Relaxed crystal structures

Ti4H7 (P-43m), relaxed in r2SCAN:
{"group": "P-43m", "cell": {"a": 4.38}, "sites": [["Ti", "4e", 0.2541, 0.2541, 0.2541], ["H", "1a", 0, 0, 0], ["H", "3c", 0, 0.5, 0.5], ["H", "3d", 0.5, 0, 0]]}

TiNbN2 (R3m), relaxed in r2SCAN:
{"group": "R3m", "cell": {"a": 2.978, "c": 15.949}, "sites": [["Ti", "3a", 0, 0, 0], ["Nb", "3a", 0, 0, 0.1714], ["N", "3a", 0, 0, 0.4153], ["N", "3a", 0, 0, 0.59]]}
